Relaxed structures: Pnma Ca3SiO(001) on F-43m GaN(110)

1 cell of Ca3SiO(001) on 4 of GaN(110), with [100] along [1-10]; the film is strained by −4.1% and −4.1% in the plane and +2.4% along its normal. The learned potential PET-MAD placed the film on the substrate, for up to three pairs of terminations. DFT then relaxed up to 6 Å on each side of the interface, with the rest of the substrate held and the rest of the film rigid, and the same atoms of each slab alone.

The interface (42 Ca, 48 Ga, 48 N, 14 O and 14 Si atoms), relaxed in r2SCAN+rVV10:
166
Lattice="6.359 0 0 0 8.993 0 0 0 56" pbc="T T F"
N 0.003 3.362 6.967
N 3.182 3.362 6.967
N 0.003 7.858 6.967
N 3.182 7.858 6.967
Ga 1.592 2.466 7.195
Ga 4.771 2.466 7.195
Ga 1.592 6.962 7.195
Ga 4.771 6.962 7.195
Ga 0.002 0.015 8.525
Ga 3.182 0.015 8.525
Ga 0.002 4.512 8.525
Ga 3.182 4.512 8.525
N 1.591 1.116 8.565
N 4.771 1.116 8.565
N 1.591 5.612 8.565
N 4.771 5.612 8.565
N 0.001 3.382 10.15
N 3.18 3.382 10.15
N 0.001 7.878 10.15
N 3.18 7.878 10.15
Ga 1.591 2.258 10.177
Ga 4.77 2.258 10.177
Ga 1.591 6.754 10.177
Ga 4.77 6.754 10.177
Ga 0 0 11.743
Ga 3.179 0 11.743
N 1.59 1.124 11.743
N 4.769 1.124 11.743
Ga 0 4.497 11.743
Ga 3.179 4.497 11.743
N 1.59 5.621 11.743
N 4.769 5.621 11.743
Ga 1.59 2.248 13.333
Ga 4.769 2.248 13.333
N 0 3.372 13.333
N 3.179 3.372 13.333
Ga 1.59 6.745 13.333
Ga 4.769 6.745 13.333
N 0 7.869 13.333
N 3.179 7.869 13.333
Ga 0 0 14.922
Ga 3.179 0 14.922
N 1.59 1.124 14.922
N 4.769 1.124 14.922
Ga 0 4.497 14.922
Ga 3.179 4.497 14.922
N 1.59 5.621 14.922
N 4.769 5.621 14.922
Ga 1.59 2.248 16.512
Ga 4.769 2.248 16.512
N 0 3.372 16.512
N 3.179 3.372 16.512
Ga 1.59 6.745 16.512
Ga 4.769 6.745 16.512
N 0 7.869 16.512
N 3.179 7.869 16.512
Ga 0 0 18.102
Ga 3.179 0 18.102
N 1.59 1.124 18.102
N 4.769 1.124 18.102
Ga 0 4.497 18.102
Ga 3.179 4.497 18.102
N 1.59 5.621 18.102
N 4.769 5.621 18.102
Ga 1.589 2.248 19.704
Ga 4.79 2.258 19.669
N 0.014 3.386 19.711
N 3.185 3.365 19.672
Ga 1.588 6.743 19.705
Ga 4.79 6.752 19.671
N 0.014 7.882 19.71
N 3.185 7.86 19.669
Ga 3.188 0.02 21.211
N 4.794 1.123 21.226
Ga 3.186 4.517 21.22
N 4.795 5.615 21.227
Ga 0.031 0.007 21.33
N 1.605 1.145 21.31
Ga 0.032 4.501 21.334
N 1.603 5.64 21.311
Ga 4.846 2.302 22.779
N 3.194 3.337 22.804
Ga 4.847 6.786 22.781
N 3.197 7.822 22.788
Ga 1.574 2.249 22.969
N 0.043 3.417 22.976
Ga 1.575 6.74 22.971
N 0.041 7.909 22.966
Ga 3.228 0.199 24.065
Ga 3.226 4.698 24.103
N 4.79 1.156 24.265
N 4.799 5.653 24.278
N 1.669 1.076 24.565
N 1.674 5.593 24.586
Ga 6.328 0.112 24.678
Ga 6.347 4.624 24.711
Ca 4.321 2.375 26.131
Ca 4.322 6.852 26.156
Ca 2.038 0.295 26.953
Ca 2.071 4.784 27.115
Si 5.513 0.117 27.453
O 2.475 2.482 27.496
Si 5.518 4.59 27.483
O 2.475 7.03 27.504
Ca 0.789 2.382 29.005
Ca 0.792 7.072 29.01
Ca 3.856 2.378 29.24
Ca 3.848 7.125 29.255
Ca 5.626 4.72 30.547
O 5.607 2.478 30.816
Si 2.426 4.729 30.768
O 5.606 6.959 30.816
Si 2.408 0.24 30.892
Ca 5.651 0.225 31.081
Ca 0.865 2.666 32.496
Ca 4.045 2.662 32.539
Ca 0.868 6.779 32.492
Ca 4.046 6.783 32.542
Ca 2.431 0.226 33.916
Si 5.605 0.226 34.179
O 2.433 2.474 34.22
O 2.433 6.971 34.218
Si 5.621 4.722 34.261
Ca 2.436 4.722 34.525
Ca 0.821 2.287 35.899
Ca 4.002 2.283 35.943
Ca 0.82 7.158 35.896
Ca 3.998 7.162 35.948
Ca 5.61 4.723 37.32
O 5.612 2.475 37.623
Si 2.441 4.723 37.583
O 5.612 6.97 37.624
Si 2.426 0.226 37.666
Ca 5.615 0.226 37.929
Ca 0.865 2.666 39.305
Ca 4.045 2.662 39.349
Ca 0.868 6.779 39.301
Ca 4.046 6.783 39.351
Ca 2.431 0.226 40.725
Si 5.605 0.226 40.988
O 2.433 2.474 41.029
O 2.433 6.971 41.027
Si 5.621 4.722 41.07
Ca 2.436 4.722 41.334
Ca 0.821 2.287 42.708
Ca 0.82 7.158 42.705
Ca 4.002 2.283 42.752
Ca 3.998 7.162 42.757
Ca 5.565 4.722 44.216
Si 2.47 4.724 44.347
O 5.611 2.461 44.403
O 5.611 6.982 44.403
Si 2.453 0.227 44.467
Ca 5.62 0.225 44.669
Ca 0.976 2.615 45.979
Ca 0.977 6.825 45.977
Ca 4.056 2.55 46.244
Ca 4.056 6.894 46.246
Si 5.659 0.226 47.614
Si 5.67 4.721 47.56
Ca 2.568 0.225 47.949
O 2.242 2.508 47.899
O 2.243 6.933 47.899
Ca 2.682 4.721 48.27
Ca 0.249 2.478 49.082
Ca 0.25 6.97 49.08

The strained slab of Pnma Ca3SiO(001) alone (42 Ca, 14 O and 14 Si atoms), relaxed in r2SCAN+rVV10:
70
Lattice="6.359 0 0 0 8.993 0 0 0 36" pbc="T T F"
Ca 4.715 2.55 6.53
Ca 4.715 7.021 6.531
Ca 2.289 0.289 7.411
O 2.726 2.508 7.721
Ca 2.382 4.785 7.691
O 2.726 7.062 7.721
Si 5.647 0.289 8.01
Si 5.657 4.785 8.008
Ca 0.907 2.456 9.384
Ca 0.906 7.113 9.382
Ca 3.989 2.406 9.628
Ca 3.988 7.164 9.629
Ca 5.701 4.785 10.964
Si 2.506 4.785 11.125
O 5.71 2.545 11.21
O 5.709 7.024 11.21
Si 2.491 0.288 11.257
Ca 5.746 0.288 11.424
Ca 0.957 2.728 12.871
Ca 4.137 2.724 12.915
Ca 0.96 6.841 12.867
Ca 4.138 6.845 12.918
Ca 2.522 0.288 14.291
Si 5.696 0.288 14.554
O 2.525 2.535 14.595
Si 5.713 4.784 14.637
O 2.525 7.033 14.594
Ca 2.527 4.784 14.9
Ca 0.912 2.348 16.275
Ca 4.094 2.345 16.319
Ca 0.911 7.22 16.272
Ca 4.09 7.224 16.323
Ca 5.702 4.785 17.696
Si 2.518 0.288 18.041
O 5.704 2.537 17.998
Si 2.533 4.784 17.959
O 5.704 7.032 18
Ca 5.706 0.288 18.305
Ca 0.957 2.728 19.68
Ca 4.137 2.724 19.724
Ca 0.96 6.841 19.676
Ca 4.138 6.845 19.727
Ca 2.522 0.288 21.1
Si 5.696 0.288 21.363
O 2.525 2.535 21.405
Si 5.713 4.784 21.446
O 2.525 7.033 21.403
Ca 2.527 4.784 21.71
Ca 0.912 2.348 23.084
Ca 4.094 2.345 23.128
Ca 0.911 7.22 23.081
Ca 4.09 7.224 23.132
Ca 5.657 4.784 24.591
Si 2.561 4.786 24.722
Si 2.544 0.289 24.842
O 5.703 2.523 24.778
O 5.703 7.044 24.778
Ca 5.712 0.286 25.044
Ca 1.067 2.677 26.354
Ca 1.069 6.887 26.353
Ca 4.147 2.612 26.619
Ca 4.147 6.956 26.622
Si 5.762 4.782 27.936
Si 5.75 0.288 27.99
Ca 2.66 0.287 28.325
O 2.334 2.57 28.275
O 2.335 6.995 28.274
Ca 2.774 4.783 28.645
Ca 0.341 2.54 29.457
Ca 0.342 7.032 29.456

The interface (42 Ca, 48 Ga, 48 N, 14 O and 14 Si atoms), relaxed in r2SCAN+rVV10:
166
Lattice="6.359 0 0 0 8.993 0 0 0 56" pbc="T T F"
N 0.003 3.362 6.962
N 3.182 3.362 6.962
N 0.003 7.858 6.962
N 3.182 7.858 6.962
Ga 1.592 2.466 7.19
Ga 4.771 2.466 7.19
Ga 1.592 6.962 7.19
Ga 4.771 6.962 7.19
Ga 0.002 0.015 8.52
Ga 3.182 0.015 8.52
Ga 0.002 4.512 8.52
Ga 3.182 4.512 8.52
N 1.591 1.116 8.56
N 4.771 1.116 8.56
N 1.591 5.612 8.56
N 4.771 5.612 8.56
N 0.001 3.382 10.145
N 3.18 3.382 10.145
N 0.001 7.878 10.145
N 3.18 7.878 10.145
Ga 1.591 2.258 10.172
Ga 4.77 2.258 10.172
Ga 1.591 6.754 10.172
Ga 4.77 6.754 10.172
Ga 0 0 11.738
Ga 3.179 0 11.738
N 1.59 1.124 11.738
N 4.769 1.124 11.738
Ga 0 4.497 11.738
Ga 3.179 4.497 11.738
N 1.59 5.621 11.738
N 4.769 5.621 11.738
Ga 1.59 2.248 13.328
Ga 4.769 2.248 13.328
N 0 3.372 13.328
N 3.179 3.372 13.328
Ga 1.59 6.745 13.328
Ga 4.769 6.745 13.328
N 0 7.869 13.328
N 3.179 7.869 13.328
Ga 0 0 14.917
Ga 3.179 0 14.917
N 1.59 1.124 14.917
N 4.769 1.124 14.917
Ga 0 4.497 14.917
Ga 3.179 4.497 14.917
N 1.59 5.621 14.917
N 4.769 5.621 14.917
Ga 1.59 2.248 16.507
Ga 4.769 2.248 16.507
N 0 3.372 16.507
N 3.179 3.372 16.507
Ga 1.59 6.745 16.507
Ga 4.769 6.745 16.507
N 0 7.869 16.507
N 3.179 7.869 16.507
Ga 0 0 18.097
Ga 3.179 0 18.097
N 1.59 1.124 18.097
N 4.769 1.124 18.097
Ga 0 4.497 18.097
Ga 3.179 4.497 18.097
N 1.59 5.621 18.097
N 4.769 5.621 18.097
Ga 1.592 2.247 19.7
Ga 4.749 2.255 19.666
N 3.166 3.385 19.705
N 6.354 3.363 19.664
Ga 1.591 6.745 19.699
Ga 4.749 6.755 19.664
N 3.166 7.882 19.706
N 6.354 7.862 19.667
Ga 6.353 0.02 21.215
N 4.745 1.118 21.221
Ga 6.352 4.516 21.206
N 4.745 5.62 21.221
Ga 3.149 0.004 21.328
N 1.577 1.143 21.306
Ga 3.15 4.503 21.324
N 1.576 5.641 21.305
Ga 4.693 2.289 22.776
N 6.344 3.325 22.783
Ga 4.694 6.798 22.774
N 6.346 7.833 22.799
Ga 1.607 2.242 22.966
N 3.14 3.412 22.96
Ga 1.607 6.744 22.964
N 3.138 7.913 22.971
Ga 6.315 0.2 24.099
Ga 6.313 4.694 24.061
N 4.742 1.156 24.272
N 4.751 5.652 24.26
N 1.508 1.096 24.581
N 1.513 5.572 24.561
Ga 3.195 0.127 24.704
Ga 3.214 4.608 24.672
Ca 5.225 2.351 26.148
Ca 5.227 6.869 26.124
Ca 1.152 4.788 26.949
Ca 1.121 0.285 27.112
Si 4.033 4.61 27.45
Si 4.031 0.089 27.481
O 0.715 2.53 27.501
O 0.714 6.974 27.493
Ca 2.386 2.574 29.024
Ca 2.391 6.875 29.016
Ca 5.69 2.624 29.238
Ca 5.683 6.869 29.225
Ca 3.91 0.219 30.547
Si 0.776 0.228 30.764
O 3.946 2.458 30.817
O 3.946 6.97 30.817
Si 0.78 4.731 30.89
Ca 3.893 4.717 31.082
Ca 2.364 2.282 32.542
Ca 5.545 2.278 32.492
Ca 2.363 7.154 32.54
Ca 5.542 7.158 32.496
Ca 0.748 4.718 33.916
O 0.751 2.47 34.218
Si 3.922 4.718 34.179
O 0.751 6.965 34.22
Si 3.938 0.221 34.261
Ca 0.753 0.221 34.525
Ca 2.316 2.661 35.948
Ca 5.496 2.657 35.897
Ca 2.32 6.775 35.944
Ca 5.497 6.778 35.899
Ca 3.928 0.222 37.32
Si 0.759 0.221 37.583
O 3.93 2.469 37.624
O 3.93 6.967 37.623
Si 0.743 4.718 37.666
Ca 3.932 4.718 37.929
Ca 5.545 2.278 39.301
Ca 2.363 7.154 39.349
Ca 5.542 7.158 39.305
Ca 2.364 2.282 39.351
Ca 0.748 4.718 40.725
O 0.751 2.47 41.028
Si 3.922 4.718 40.988
O 0.751 6.965 41.029
Si 3.938 0.221 41.071
Ca 0.753 0.221 41.334
Ca 5.496 2.657 42.706
Ca 5.497 6.778 42.709
Ca 2.316 2.661 42.757
Ca 2.32 6.775 42.753
Ca 3.985 0.221 44.215
Si 0.717 0.223 44.344
O 3.922 2.481 44.403
O 3.922 6.953 44.402
Si 0.718 4.718 44.466
Ca 3.934 4.717 44.67
Ca 2.214 2.321 45.995
Ca 2.213 7.11 45.994
Ca 5.494 2.39 46.233
Ca 5.492 7.043 46.235
Si 3.873 0.223 47.569
Si 3.882 4.721 47.62
O 0.931 2.431 47.904
Ca 0.614 4.716 47.95
O 0.931 7.003 47.904
Ca 0.493 0.22 48.28
Ca 2.935 2.465 49.085
Ca 2.932 6.969 49.087

The strained slab of Pnma Ca3SiO(001) alone (42 Ca, 14 O and 14 Si atoms), relaxed in r2SCAN+rVV10:
70
Lattice="6.359 0 0 0 8.993 0 0 0 36" pbc="T T F"
Ca 4.831 2.515 6.526
Ca 4.832 7.038 6.527
Ca 0.904 4.776 7.41
Ca 0.82 0.28 7.678
O 0.465 2.555 7.714
O 0.465 6.997 7.715
Si 3.895 0.28 8.009
Si 3.901 4.777 8.01
Ca 2.278 2.611 9.4
Ca 2.279 6.943 9.398
Ca 5.556 2.653 9.612
Ca 5.557 6.899 9.614
Ca 3.839 0.28 10.966
Si 0.7 0.28 11.126
O 3.85 2.519 11.21
O 3.85 7.034 11.211
Si 0.704 4.776 11.253
Ca 3.809 4.776 11.422
Ca 2.281 2.341 12.918
Ca 5.462 2.337 12.868
Ca 2.28 7.213 12.916
Ca 5.459 7.217 12.872
Ca 0.665 4.777 14.292
Si 3.856 0.28 14.637
O 0.668 2.529 14.595
Si 3.839 4.777 14.555
O 0.668 7.024 14.596
Ca 0.67 0.28 14.901
Ca 2.233 2.72 16.324
Ca 5.413 2.716 16.273
Ca 2.237 6.834 16.32
Ca 5.414 6.837 16.276
Ca 3.845 0.281 17.696
Si 0.676 0.28 17.959
O 3.847 2.528 18
Si 0.66 4.777 18.042
O 3.847 7.026 17.999
Ca 3.849 4.777 18.305
Ca 2.281 2.341 19.727
Ca 5.462 2.337 19.677
Ca 2.28 7.213 19.725
Ca 5.459 7.217 19.681
Ca 0.665 4.777 21.101
Si 3.856 0.28 21.446
O 0.668 2.529 21.404
Si 3.839 4.777 21.364
O 0.668 7.024 21.405
Ca 0.67 0.28 21.71
Ca 2.233 2.72 23.133
Ca 5.413 2.716 23.082
Ca 2.237 6.834 23.129
Ca 5.414 6.837 23.085
Ca 3.902 0.28 24.591
Si 0.634 0.282 24.72
O 3.839 2.54 24.779
Si 0.635 4.777 24.842
O 3.839 7.012 24.778
Ca 3.851 4.776 25.046
Ca 2.131 2.38 26.371
Ca 2.13 7.169 26.37
Ca 5.412 2.449 26.609
Ca 5.41 7.102 26.611
Si 3.791 0.282 27.944
Si 3.799 4.78 27.996
O 0.848 2.49 28.28
Ca 0.531 4.776 28.326
O 0.848 7.062 28.28
Ca 0.41 0.279 28.656
Ca 2.852 2.524 29.461
Ca 2.85 7.028 29.462

The interface (42 Ca, 48 Ga, 48 N, 14 O and 14 Si atoms), relaxed in r2SCAN+rVV10:
166
Lattice="6.359 0 0 0 8.993 0 0 0 56" pbc="T T F"
N 0.003 3.362 6.949
N 3.182 3.362 6.949
N 0.003 7.858 6.949
N 3.182 7.858 6.949
Ga 1.592 2.466 7.177
Ga 4.771 2.466 7.177
Ga 1.592 6.962 7.177
Ga 4.771 6.962 7.177
Ga 0.002 0.015 8.507
Ga 3.182 0.015 8.507
N 1.591 1.116 8.547
N 4.771 1.116 8.547
Ga 0.002 4.512 8.507
Ga 3.182 4.512 8.507
N 1.591 5.612 8.547
N 4.771 5.612 8.547
N 0.001 3.382 10.131
N 3.18 3.382 10.131
N 0.001 7.878 10.131
N 3.18 7.878 10.131
Ga 1.591 2.258 10.158
Ga 4.77 2.258 10.158
Ga 1.591 6.754 10.158
Ga 4.77 6.754 10.158
Ga 0 0 11.724
Ga 3.179 0 11.724
N 1.59 1.124 11.724
N 4.769 1.124 11.724
Ga 0 4.497 11.724
Ga 3.179 4.497 11.724
N 1.59 5.621 11.724
N 4.769 5.621 11.724
Ga 1.59 2.248 13.314
Ga 4.769 2.248 13.314
N 0 3.372 13.314
N 3.179 3.372 13.314
Ga 1.59 6.745 13.314
Ga 4.769 6.745 13.314
N 0 7.869 13.314
N 3.179 7.869 13.314
Ga 0 0 14.904
Ga 3.179 0 14.904
N 1.59 1.124 14.904
N 4.769 1.124 14.904
Ga 0 4.497 14.904
Ga 3.179 4.497 14.904
N 1.59 5.621 14.904
N 4.769 5.621 14.904
Ga 1.59 2.248 16.494
Ga 4.769 2.248 16.494
N 0 3.372 16.494
N 3.179 3.372 16.494
Ga 1.59 6.745 16.494
Ga 4.769 6.745 16.494
N 0 7.869 16.494
N 3.179 7.869 16.494
Ga 0 0 18.083
Ga 3.179 0 18.083
N 1.59 1.124 18.083
N 4.769 1.124 18.083
Ga 0 4.497 18.083
Ga 3.179 4.497 18.083
N 1.59 5.621 18.083
N 4.769 5.621 18.083
Ga 4.754 6.754 19.647
Ga 1.582 2.248 19.682
Ga 4.744 2.255 19.654
N 3.159 3.387 19.692
N 6.346 3.36 19.655
Ga 1.57 6.743 19.686
N 3.158 7.865 19.669
N 6.347 7.879 19.683
N 4.721 1.117 21.21
Ga 6.337 4.488 21.223
N 4.75 5.611 21.196
Ga 6.338 0.03 21.269
N 1.573 1.141 21.285
Ga 3.136 4.517 21.301
N 1.541 5.633 21.289
Ga 3.134 8.99 21.256
Ga 4.746 6.795 22.733
Ga 4.671 2.276 22.776
N 6.326 3.291 22.791
N 3.11 7.812 22.829
Ga 1.597 2.221 22.934
N 3.115 3.431 22.944
Ga 1.503 6.724 22.935
N 6.325 7.923 22.898
Ga 6.208 4.511 24.218
N 4.75 5.686 24.222
N 4.655 1.177 24.284
Ga 6.271 0.284 24.384
Ga 3.226 8.904 24.404
Ga 3.174 4.758 24.539
N 1.639 1.052 24.552
N 1.411 5.569 24.559
Ca 3.395 2.164 25.985
Ca 5.755 6.73 25.98
Ca 1.383 4.577 26.979
Ca 1.357 0.074 27.18
Si 4.474 4.465 27.302
Si 4.487 8.877 27.405
O 1.473 2.34 27.483
O 1.16 6.78 27.513
Ca 6.033 2.373 28.848
Ca 2.871 6.671 28.951
Ca 2.761 2.428 29.223
Ca 6.12 6.66 29.179
Ca 4.437 0.026 30.489
Si 1.27 0.031 30.69
O 4.467 2.263 30.771
Si 1.253 4.533 30.821
O 4.434 6.775 30.785
Ca 4.453 4.518 31.031
Ca 6.056 2.083 32.432
Ca 6.053 6.962 32.436
Ca 2.875 2.086 32.483
Ca 2.875 6.959 32.48
Ca 1.26 4.523 33.856
Si 4.434 4.522 34.119
Si 4.45 0.026 34.202
O 1.262 2.275 34.159
O 1.262 6.77 34.16
Ca 1.265 0.026 34.465
Ca 6.008 2.462 35.837
Ca 6.009 6.583 35.84
Ca 2.827 2.466 35.888
Ca 2.831 6.579 35.884
Ca 4.439 0.026 37.261
Si 1.271 0.026 37.524
O 4.442 2.273 37.565
Si 1.255 4.522 37.606
O 4.442 6.771 37.563
Ca 4.444 4.522 37.87
Ca 6.056 2.083 39.241
Ca 6.053 6.962 39.245
Ca 2.875 2.086 39.292
Ca 2.875 6.959 39.289
Ca 1.26 4.523 40.665
Si 4.434 4.522 40.928
Si 4.45 0.026 41.011
O 1.262 2.275 40.968
O 1.262 6.77 40.969
Ca 1.265 0.026 41.275
Ca 6.008 2.462 42.646
Ca 6.009 6.583 42.649
Ca 2.827 2.466 42.697
Ca 2.831 6.579 42.693
Ca 4.446 0.026 44.155
Si 1.264 0.026 44.307
O 4.417 2.286 44.34
O 4.459 6.757 44.339
Si 1.257 4.524 44.408
Ca 4.446 4.521 44.592
Ca 6.099 2.155 45.926
Ca 2.797 6.89 45.944
Ca 2.824 2.19 46.178
Ca 6.07 6.849 46.158
Si 4.444 0.025 47.505
Si 4.442 4.525 47.526
O 0.948 2.252 47.861
Ca 1.265 4.521 47.879
O 1.572 6.79 47.865
Ca 1.253 0.023 48.141
Ca 5.287 2.295 49.03
Ca 3.599 6.755 49.034

The strained slab of Pnma Ca3SiO(001) alone (42 Ca, 14 O and 14 Si atoms), relaxed in r2SCAN+rVV10:
70
Lattice="6.359 0 0 0 8.993 0 0 0 36" pbc="T T F"
Ca 3.292 2.321 6.523
Ca 5.025 6.872 6.518
Ca 0.984 4.597 7.475
Ca 0.986 0.096 7.714
O 1.28 2.363 7.712
O 0.678 6.827 7.704
Si 4.16 0.098 8.03
Si 4.158 4.597 8.008
Ca 5.775 2.43 9.379
Ca 2.543 6.758 9.403
Ca 2.504 2.461 9.627
Ca 5.812 6.731 9.612
Ca 4.159 0.1 10.978
Si 0.99 0.098 11.125
O 4.189 2.338 11.217
Si 0.984 4.598 11.237
O 4.144 6.854 11.218
Ca 4.165 4.595 11.423
Ca 2.597 2.16 12.919
Ca 5.779 2.156 12.868
Ca 2.597 7.032 12.916
Ca 5.775 7.036 12.872
Ca 0.982 4.596 14.292
Si 4.172 0.099 14.638
O 0.985 2.348 14.595
Si 4.156 4.596 14.555
O 0.984 6.843 14.597
Ca 0.987 0.099 14.902
Ca 2.55 2.539 16.324
Ca 5.73 2.535 16.273
Ca 2.553 6.653 16.32
Ca 5.731 6.656 16.276
Ca 4.161 0.1 17.697
Si 0.993 0.099 17.96
O 4.164 2.347 18.001
Si 0.977 4.596 18.042
O 4.164 6.845 17.999
Ca 4.166 4.596 18.306
Ca 2.597 2.16 19.728
Ca 5.779 2.156 19.677
Ca 2.597 7.032 19.725
Ca 5.775 7.036 19.681
Ca 0.982 4.596 21.101
Si 4.172 0.099 21.447
O 0.985 2.348 21.404
Si 4.156 4.596 21.364
O 0.984 6.843 21.406
Ca 0.987 0.099 21.711
Ca 2.55 2.539 23.133
Ca 5.73 2.535 23.082
Ca 2.553 6.653 23.129
Ca 5.731 6.656 23.085
Ca 4.168 0.1 24.591
Si 0.987 0.1 24.743
O 4.139 2.359 24.776
Si 0.979 4.598 24.844
O 4.181 6.83 24.775
Ca 4.168 4.594 25.028
Ca 5.821 2.229 26.362
Ca 2.519 6.964 26.38
Ca 2.546 2.264 26.614
Ca 5.792 6.923 26.594
Si 4.167 0.099 27.941
Si 4.164 4.599 27.962
O 0.67 2.325 28.297
Ca 0.987 4.595 28.315
O 1.294 6.863 28.301
Ca 0.975 0.096 28.577
Ca 5.009 2.369 29.466
Ca 3.321 6.828 29.47
